Relaxed structures from a DFT study of the N vacancy at the threading edge (a-type) dislocation in AlN (P63mc)

They can include metastable forms and reference structures, such as a clean host or a free molecule. Learned potentials proposed many of the starting structures, and made any amorphous part.

The defect in the dipole's cell (Al340N339, charge +1), relaxed in r2SCAN:
679
Lattice="26.4386 0 -0.0002 1.6211 26.9622 -0.0001 0 0 9.9566" pbc="T T T"
Al 18.104 19.395 0
Al 19.841 22.123 0.211
N 9 9.065 1.819
N 22.239 16.203 1.84
N 23.628 18.928 1.827
N 22.145 0.138 1.9
N 18.877 0.195 1.902
N 25.444 0.232 1.899
N 2.335 0.406 1.897
N 15.552 0.396 1.898
N 5.659 0.586 1.898
N 12.235 0.593 1.899
N 8.95 0.675 1.899
N 20.541 2.821 1.895
N 23.771 2.817 1.895
N 0.603 2.913 1.896
N 17.294 2.917 1.897
N 3.92 3.084 1.897
N 13.988 3.105 1.897
N 7.282 3.3 1.899
N 10.633 3.319 1.9
N 18.991 5.53 1.892
N 22.168 5.476 1.89
N 25.353 5.505 1.891
N 2.138 5.623 1.895
N 15.784 5.663 1.897
N 5.431 5.839 1.903
N 12.497 5.891 1.905
N 8.986 6.252 1.93
N 20.659 8.195 1.882
N 23.721 8.172 1.881
N 17.622 8.312 1.884
N 26.778 8.25 1.881
N 3.345 8.434 1.878
N 14.643 8.507 1.88
N 6.23 8.723 1.855
N 11.778 8.786 1.854
N 22.205 10.879 1.874
N 25.194 10.911 1.872
N 19.23 10.984 1.877
N 1.706 11.088 1.874
N 16.302 11.194 1.88
N 4.61 11.345 1.87
N 13.398 11.415 1.871
N 7.501 11.612 1.856
N 10.497 11.636 1.856
N 20.746 13.63 1.869
N 23.698 13.564 1.862
N 26.621 13.737 1.869
N 17.854 13.893 1.883
N 3.083 13.997 1.874
N 14.931 14.083 1.878
N 6.006 14.223 1.869
N 9 14.312 1.867
N 11.998 14.261 1.871
N 25.124 16.354 1.858
N 19.408 16.597 1.887
N 1.558 16.653 1.875
N 16.467 16.762 1.883
N 4.494 16.864 1.875
N 13.513 16.916 1.88
N 7.489 16.978 1.875
N 10.509 16.995 1.876
N 21.06 19.315 1.888
N 26.385 19.294 1.873
N 18.083 19.42 1.883
N 2.89 19.496 1.878
N 5.916 19.624 1.88
N 15.096 19.567 1.888
N 8.983 19.679 1.881
N 12.052 19.659 1.884
N 24.048 21.761 1.904
N 27.376 22.026 1.894
N 4.169 22.201 1.891
N 16.833 22.172 1.889
N 7.363 22.308 1.889
N 10.533 22.338 1.89
N 13.689 22.288 1.891
N 22.102 24.399 1.908
N 25.471 24.496 1.906
N 2.385 24.7 1.898
N 18.715 24.657 1.893
N 5.683 24.871 1.895
N 15.417 24.858 1.897
N 8.939 24.971 1.895
N 12.171 24.968 1.896
Al 20.343 23.784 2.446
Al 18.903 2.021 2.474
Al 22.155 1.959 2.474
Al 25.425 2.036 2.475
Al 2.295 2.2 2.476
Al 15.602 2.203 2.475
Al 5.63 2.388 2.476
Al 12.273 2.403 2.475
Al 8.956 2.49 2.475
Al 20.568 4.627 2.476
Al 23.766 4.62 2.476
Al 0.551 4.709 2.477
Al 17.36 4.724 2.476
Al 3.822 4.872 2.48
Al 14.096 4.902 2.478
Al 7.171 5.086 2.503
Al 10.731 5.118 2.494
Al 19.103 7.33 2.48
Al 22.184 7.274 2.478
Al 25.276 7.301 2.478
Al 1.91 7.414 2.481
Al 16.056 7.461 2.482
Al 4.916 7.606 2.483
Al 13.077 7.657 2.483
Al 7.759 7.916 2.487
Al 10.271 7.961 2.494
Al 20.69 9.986 2.478
Al 23.71 9.96 2.477
Al 26.721 10.042 2.477
Al 17.703 10.11 2.48
Al 3.242 10.23 2.476
Al 14.769 10.309 2.477
Al 6.144 10.502 2.472
Al 11.872 10.557 2.474
Al 9.005 10.763 2.471
Al 22.208 12.654 2.475
Al 25.204 12.687 2.474
Al 19.234 12.768 2.479
Al 1.707 12.878 2.474
Al 16.328 12.996 2.478
Al 4.613 13.133 2.473
Al 13.409 13.2 2.476
Al 7.523 13.363 2.475
Al 10.487 13.384 2.476
Al 23.72 15.317 2.472
Al 20.731 15.393 2.478
Al 26.641 15.514 2.472
Al 17.875 15.695 2.48
Al 3.091 15.788 2.474
Al 14.941 15.871 2.48
Al 6.02 15.996 2.476
Al 11.989 16.032 2.478
Al 9.001 16.08 2.477
Al 22.239 17.916 2.452
Al 25.101 18.11 2.469
Al 1.487 18.445 2.476
Al 19.523 18.413 2.482
Al 16.536 18.541 2.487
Al 4.44 18.647 2.476
Al 13.542 18.697 2.479
Al 7.463 18.757 2.476
Al 10.509 18.773 2.477
Al 22.755 20.439 2.469
Al 25.856 21.024 2.463
Al 18.285 21.162 2.467
Al 2.619 21.264 2.469
Al 15.207 21.347 2.479
Al 5.798 21.403 2.472
Al 12.09 21.443 2.476
Al 8.954 21.463 2.474
Al 23.847 23.569 2.475
Al 27.214 23.805 2.473
Al 4.078 23.984 2.473
Al 16.997 23.957 2.477
Al 7.331 24.096 2.473
Al 10.548 24.129 2.474
Al 13.758 24.08 2.475
Al 22.13 26.266 2.474
Al 25.439 26.312 2.474
Al 2.332 26.492 2.475
Al 18.788 26.475 2.472
Al 5.652 26.664 2.474
Al 15.467 26.659 2.474
Al 8.938 26.771 2.474
Al 12.192 26.77 2.474
N 7.726 7.832 4.342
N 10.3 7.858 4.343
N 9.008 10.733 4.328
N 23.727 15.293 4.344
N 22.234 17.861 4.311
N 25.086 18.1 4.337
N 18.413 21.2 4.348
N 20.351 23.72 4.341
N 18.901 2.033 4.385
N 22.152 1.972 4.386
N 25.425 2.059 4.385
N 2.296 2.228 4.385
N 15.603 2.222 4.385
N 5.637 2.416 4.39
N 12.274 2.423 4.39
N 8.96 2.511 4.391
N 20.569 4.635 4.38
N 23.764 4.631 4.379
N 0.547 4.726 4.38
N 17.364 4.733 4.382
N 3.819 4.894 4.385
N 14.104 4.917 4.385
N 7.196 5.123 4.392
N 10.727 5.142 4.393
N 19.108 7.325 4.371
N 22.184 7.273 4.371
N 25.271 7.301 4.37
N 1.898 7.408 4.368
N 16.072 7.447 4.37
N 4.887 7.583 4.362
N 13.112 7.628 4.363
N 20.686 9.976 4.366
N 23.711 9.953 4.365
N 26.727 10.029 4.364
N 17.697 10.092 4.368
N 3.249 10.212 4.363
N 14.766 10.287 4.367
N 6.151 10.474 4.354
N 11.87 10.527 4.353
N 22.204 12.641 4.359
N 19.217 12.747 4.364
N 25.216 12.671 4.357
N 1.723 12.86 4.362
N 16.315 12.974 4.369
N 4.629 13.112 4.361
N 13.399 13.18 4.364
N 7.535 13.343 4.351
N 10.483 13.365 4.352
N 20.71 15.364 4.355
N 26.652 15.499 4.356
N 17.863 15.673 4.371
N 3.102 15.77 4.364
N 14.936 15.859 4.371
N 6.03 15.983 4.361
N 11.985 16.021 4.364
N 9.004 16.07 4.361
N 1.476 18.428 4.365
N 19.51 18.377 4.373
N 16.558 18.547 4.38
N 4.436 18.639 4.369
N 13.551 18.694 4.374
N 7.463 18.755 4.369
N 10.512 18.771 4.371
N 22.645 20.534 4.386
N 25.811 21.037 4.394
N 2.6 21.273 4.385
N 5.792 21.413 4.38
N 12.105 21.449 4.38
N 15.25 21.355 4.385
N 8.957 21.471 4.378
N 23.824 23.595 4.401
N 27.203 23.829 4.39
N 4.074 24.006 4.385
N 17.022 23.962 4.392
N 7.334 24.115 4.383
N 10.555 24.143 4.383
N 13.771 24.091 4.386
N 22.12 26.264 4.394
N 25.435 26.335 4.391
N 2.331 26.521 4.387
N 18.793 26.485 4.383
N 5.656 26.692 4.387
N 15.473 26.676 4.388
N 8.943 26.792 4.386
N 12.197 26.788 4.387
Al 5.422 5.85 4.94
Al 12.511 5.9 4.937
Al 8.99 6.312 4.861
Al 9.003 9.006 4.941
Al 18.879 0.236 4.965
Al 22.155 0.17 4.964
Al 25.453 0.265 4.964
Al 2.34 0.439 4.964
Al 15.542 0.436 4.965
Al 5.661 0.613 4.962
Al 12.229 0.62 4.963
Al 8.948 0.696 4.961
Al 20.543 2.845 4.962
Al 23.777 2.842 4.962
Al 0.607 2.942 4.961
Al 17.293 2.946 4.961
Al 3.921 3.114 4.96
Al 13.985 3.135 4.959
Al 7.282 3.331 4.953
Al 10.63 3.345 4.953
Al 18.996 5.542 4.96
Al 22.171 5.489 4.961
Al 25.352 5.519 4.96
Al 2.131 5.637 4.956
Al 15.794 5.675 4.955
Al 20.66 8.192 4.964
Al 23.722 8.171 4.964
Al 26.778 8.247 4.963
Al 17.625 8.303 4.965
Al 3.341 8.421 4.963
Al 14.649 8.489 4.964
Al 6.234 8.691 4.954
Al 11.774 8.747 4.955
Al 22.205 10.867 4.967
Al 25.203 10.899 4.965
Al 19.221 10.965 4.968
Al 1.718 11.07 4.964
Al 16.292 11.169 4.965
Al 4.625 11.322 4.961
Al 13.386 11.389 4.964
Al 7.515 11.582 4.959
Al 10.487 11.606 4.96
Al 23.707 13.543 4.966
Al 20.735 13.603 4.969
Al 26.637 13.718 4.963
Al 17.838 13.86 4.966
Al 3.102 13.973 4.962
Al 14.916 14.058 4.968
Al 6.023 14.201 4.963
Al 11.985 14.239 4.966
Al 9.001 14.295 4.962
Al 22.24 16.168 4.962
Al 25.127 16.336 4.963
Al 19.399 16.542 4.969
Al 1.57 16.629 4.964
Al 16.46 16.737 4.975
Al 4.504 16.845 4.966
Al 13.502 16.897 4.971
Al 7.491 16.966 4.966
Al 10.504 16.982 4.967
Al 23.584 18.91 4.958
Al 21.103 19.13 5
Al 26.359 19.267 4.971
Al 18.11 19.393 4.994
Al 2.877 19.482 4.971
Al 5.911 19.618 4.969
Al 15.097 19.552 4.979
Al 8.98 19.676 4.968
Al 12.05 19.652 4.971
Al 24.037 21.769 4.972
Al 27.366 22.038 4.969
Al 4.164 22.213 4.968
Al 16.842 22.178 4.988
Al 7.361 22.319 4.967
Al 10.532 22.346 4.968
Al 13.691 22.295 4.973
Al 22.134 24.44 4.97
Al 25.485 24.53 4.968
Al 2.388 24.729 4.967
Al 18.696 24.718 4.979
Al 5.685 24.895 4.965
Al 15.408 24.884 4.971
Al 8.939 24.99 4.965
Al 12.167 24.986 4.966
Al 19.876 22.101 5.085
N 6.23 8.723 6.834
N 11.778 8.786 6.832
N 9 9.065 6.798
N 4.61 11.345 6.848
N 13.397 11.415 6.85
N 7.501 11.612 6.834
N 10.496 11.636 6.834
N 20.746 13.627 6.847
N 23.7 13.561 6.84
N 26.621 13.738 6.848
N 6.007 14.223 6.847
N 9 14.312 6.846
N 11.998 14.261 6.849
N 22.244 16.193 6.817
N 25.123 16.357 6.837
N 23.626 18.945 6.816
N 22.144 0.14 6.879
N 18.878 0.206 6.879
N 25.443 0.232 6.878
N 2.335 0.406 6.875
N 15.551 0.402 6.876
N 5.659 0.586 6.876
N 12.236 0.592 6.877
N 8.95 0.674 6.878
N 20.541 2.824 6.873
N 23.771 2.817 6.873
N 0.603 2.913 6.874
N 17.294 2.92 6.875
N 3.92 3.084 6.875
N 13.987 3.107 6.875
N 7.282 3.3 6.878
N 10.633 3.318 6.878
N 18.991 5.531 6.87
N 22.169 5.477 6.868
N 25.353 5.505 6.869
N 2.139 5.623 6.873
N 15.784 5.664 6.876
N 5.431 5.839 6.881
N 12.497 5.891 6.883
N 8.986 6.251 6.908
N 20.659 8.195 6.861
N 23.722 8.172 6.859
N 26.778 8.25 6.859
N 17.621 8.312 6.862
N 3.345 8.434 6.856
N 14.643 8.507 6.858
N 22.206 10.878 6.852
N 25.195 10.91 6.85
N 19.23 10.983 6.856
N 1.706 11.088 6.853
N 16.301 11.193 6.859
N 17.852 13.89 6.861
N 3.084 13.997 6.852
N 14.931 14.084 6.857
N 19.403 16.583 6.865
N 1.559 16.653 6.853
N 16.468 16.765 6.863
N 4.494 16.864 6.853
N 13.512 16.917 6.858
N 7.489 16.979 6.853
N 10.509 16.995 6.854
N 21.07 19.232 6.867
N 26.386 19.295 6.851
N 18.095 19.433 6.871
N 2.89 19.496 6.856
N 5.917 19.624 6.858
N 15.098 19.566 6.866
N 8.983 19.679 6.86
N 12.054 19.659 6.862
N 24.034 21.761 6.889
N 19.992 21.999 6.855
N 27.37 22.025 6.875
N 4.168 22.2 6.869
N 16.866 22.154 6.881
N 7.364 22.308 6.868
N 10.536 22.337 6.868
N 13.698 22.285 6.871
N 22.098 24.406 6.893
N 25.47 24.496 6.885
N 2.384 24.7 6.876
N 18.725 24.677 6.884
N 5.683 24.87 6.873
N 15.423 24.855 6.877
N 8.94 24.97 6.873
N 12.173 24.966 6.874
Al 6.144 10.502 7.45
Al 9.005 10.763 7.449
Al 23.723 15.312 7.45
Al 22.254 17.901 7.441
Al 25.098 18.117 7.445
Al 22.673 20.456 7.425
Al 25.84 21.023 7.44
Al 2.615 21.264 7.447
Al 17.017 23.949 7.446
Al 22.124 26.258 7.449
Al 18.793 26.474 7.448
Al 18.904 2.023 7.453
Al 22.154 1.959 7.452
Al 25.425 2.036 7.453
Al 2.295 2.199 7.454
Al 15.602 2.205 7.453
Al 5.63 2.388 7.454
Al 12.274 2.402 7.453
Al 8.957 2.49 7.453
Al 20.569 4.628 7.454
Al 23.766 4.62 7.454
Al 0.551 4.709 7.455
Al 17.36 4.725 7.455
Al 3.822 4.872 7.458
Al 14.096 4.903 7.457
Al 7.171 5.086 7.481
Al 10.731 5.118 7.472
Al 19.103 7.331 7.458
Al 22.184 7.274 7.456
Al 25.276 7.301 7.457
Al 1.91 7.414 7.459
Al 16.056 7.461 7.46
Al 4.916 7.606 7.462
Al 13.077 7.657 7.461
Al 7.759 7.916 7.465
Al 10.271 7.961 7.473
Al 20.69 9.986 7.457
Al 23.711 9.96 7.455
Al 26.721 10.041 7.455
Al 17.703 10.11 7.458
Al 3.242 10.23 7.454
Al 14.769 10.309 7.456
Al 11.872 10.558 7.452
Al 22.209 12.653 7.453
Al 25.205 12.686 7.453
Al 19.233 12.767 7.458
Al 1.707 12.878 7.452
Al 16.327 12.995 7.456
Al 4.613 13.133 7.451
Al 13.41 13.2 7.454
Al 7.523 13.363 7.454
Al 10.487 13.384 7.455
Al 20.732 15.39 7.456
Al 26.641 15.516 7.451
Al 17.873 15.691 7.459
Al 3.091 15.789 7.453
Al 14.942 15.874 7.458
Al 6.02 15.996 7.454
Al 11.989 16.033 7.457
Al 9.001 16.08 7.455
Al 1.486 18.445 7.454
Al 19.521 18.4 7.46
Al 4.44 18.647 7.454
Al 16.55 18.553 7.461
Al 13.546 18.698 7.457
Al 7.463 18.758 7.454
Al 10.51 18.773 7.455
Al 18.426 21.2 7.458
Al 15.234 21.348 7.452
Al 5.798 21.403 7.45
Al 12.096 21.443 7.453
Al 8.955 21.463 7.452
Al 23.832 23.572 7.451
Al 20.346 23.693 7.462
Al 27.21 23.805 7.451
Al 4.077 23.984 7.451
Al 7.332 24.096 7.452
Al 10.55 24.128 7.453
Al 13.763 24.077 7.453
Al 25.437 26.312 7.452
Al 2.331 26.491 7.453
Al 5.652 26.664 7.452
Al 15.471 26.657 7.451
Al 8.938 26.771 7.452
Al 12.193 26.769 7.452
N 19.108 7.325 9.35
N 22.184 7.273 9.349
N 25.271 7.301 9.348
N 1.898 7.408 9.346
N 16.072 7.448 9.348
N 4.887 7.583 9.34
N 13.111 7.628 9.341
N 7.726 7.832 9.32
N 10.3 7.858 9.321
N 20.686 9.976 9.345
N 23.711 9.953 9.343
N 26.727 10.029 9.342
N 17.697 10.092 9.346
N 3.249 10.212 9.342
N 14.766 10.287 9.345
N 6.151 10.474 9.332
N 11.87 10.527 9.332
N 9.008 10.733 9.306
N 22.204 12.641 9.338
N 19.217 12.747 9.343
N 25.216 12.671 9.336
N 1.723 12.859 9.34
N 16.316 12.975 9.348
N 4.629 13.112 9.339
N 13.399 13.18 9.342
N 7.535 13.343 9.329
N 10.483 13.365 9.33
N 23.727 15.293 9.323
N 20.71 15.365 9.333
N 26.652 15.499 9.334
N 3.102 15.77 9.342
N 14.935 15.858 9.349
N 6.03 15.983 9.339
N 11.985 16.02 9.343
N 9.004 16.07 9.339
N 22.23 17.861 9.303
N 25.088 18.098 9.313
N 1.476 18.429 9.344
N 4.436 18.639 9.347
N 7.463 18.755 9.348
N 10.512 18.771 9.349
N 18.901 2.035 9.365
N 22.153 1.973 9.365
N 25.425 2.059 9.363
N 2.296 2.228 9.364
N 15.602 2.225 9.364
N 5.636 2.416 9.368
N 12.274 2.424 9.368
N 8.96 2.511 9.369
N 20.569 4.636 9.358
N 23.765 4.631 9.358
N 0.547 4.726 9.359
N 17.364 4.734 9.36
N 3.819 4.894 9.363
N 14.103 4.918 9.364
N 7.196 5.123 9.37
N 10.727 5.142 9.371
N 17.865 15.675 9.352
N 19.512 18.383 9.356
N 16.554 18.545 9.357
N 13.549 18.693 9.353
N 22.631 20.532 9.362
N 25.807 21.035 9.372
N 18.403 21.206 9.395
N 2.599 21.273 9.363
N 5.792 21.413 9.358
N 12.102 21.449 9.358
N 15.241 21.353 9.362
N 8.956 21.471 9.356
N 23.819 23.596 9.381
N 20.339 23.738 9.398
N 27.201 23.829 9.368
N 4.074 24.006 9.364
N 17.018 23.966 9.367
N 7.333 24.115 9.361
N 10.554 24.143 9.361
N 13.77 24.092 9.364
N 22.12 26.269 9.373
N 25.435 26.336 9.369
N 2.331 26.521 9.365
N 18.79 26.497 9.364
N 5.656 26.692 9.365
N 15.472 26.678 9.366
N 8.943 26.792 9.365
N 12.196 26.788 9.365
Al 8.991 6.312 9.839
Al 18.879 0.236 9.939
Al 22.154 0.171 9.938
Al 25.453 0.265 9.941
Al 2.34 0.439 9.942
Al 15.54 0.439 9.94
Al 5.661 0.613 9.94
Al 12.228 0.621 9.94
Al 8.947 0.697 9.939
Al 20.544 2.846 9.94
Al 23.777 2.842 9.94
Al 0.607 2.942 9.939
Al 17.293 2.947 9.938
Al 3.921 3.114 9.938
Al 13.984 3.136 9.937
Al 7.282 3.331 9.932
Al 10.63 3.345 9.931
Al 18.996 5.543 9.938
Al 22.171 5.489 9.94
Al 25.353 5.519 9.938
Al 2.131 5.637 9.934
Al 15.794 5.675 9.933
Al 5.422 5.85 9.918
Al 12.51 5.9 9.915
Al 20.66 8.192 9.943
Al 23.722 8.171 9.942
Al 26.778 8.247 9.942
Al 17.624 8.303 9.943
Al 3.341 8.421 9.941
Al 14.649 8.489 9.942
Al 6.234 8.691 9.933
Al 11.774 8.747 9.933
Al 9.003 9.006 9.919
Al 22.205 10.867 9.945
Al 25.203 10.899 9.944
Al 19.222 10.965 9.946
Al 1.718 11.07 9.942
Al 16.292 11.169 9.944
Al 4.625 11.322 9.939
Al 13.386 11.389 9.942
Al 7.515 11.582 9.938
Al 10.487 11.606 9.939
Al 23.707 13.543 9.945
Al 20.735 13.604 9.947
Al 26.637 13.718 9.942
Al 17.839 13.861 9.945
Al 3.102 13.973 9.941
Al 14.916 14.058 9.946
Al 6.023 14.201 9.941
Al 11.985 14.239 9.944
Al 9.001 14.295 9.941
Al 22.24 16.167 9.941
Al 25.128 16.336 9.94
Al 19.402 16.548 9.945
Al 1.569 16.629 9.942
Al 16.459 16.737 9.95
Al 4.503 16.845 9.945
Al 13.502 16.897 9.949
Al 7.491 16.966 9.944
Al 10.504 16.982 9.945
Al 23.585 18.911 9.924
Al 26.358 19.267 9.949
Al 2.877 19.482 9.949
Al 5.911 19.619 9.947
Al 8.979 19.676 9.946
Al 12.048 19.653 9.948
Al 24.031 21.766 9.935
Al 27.365 22.037 9.944
Al 4.164 22.213 9.945
Al 16.829 22.18 9.942
Al 7.36 22.319 9.945
Al 10.531 22.346 9.945
Al 13.687 22.295 9.946
Al 22.128 24.445 9.939
Al 25.482 24.529 9.943
Al 2.388 24.729 9.945
Al 18.692 24.727 9.933
Al 5.685 24.895 9.944
Al 15.407 24.886 9.944
Al 8.938 24.99 9.943
Al 12.166 24.986 9.943
Al 21.109 19.167 9.954
Al 15.095 19.552 9.953
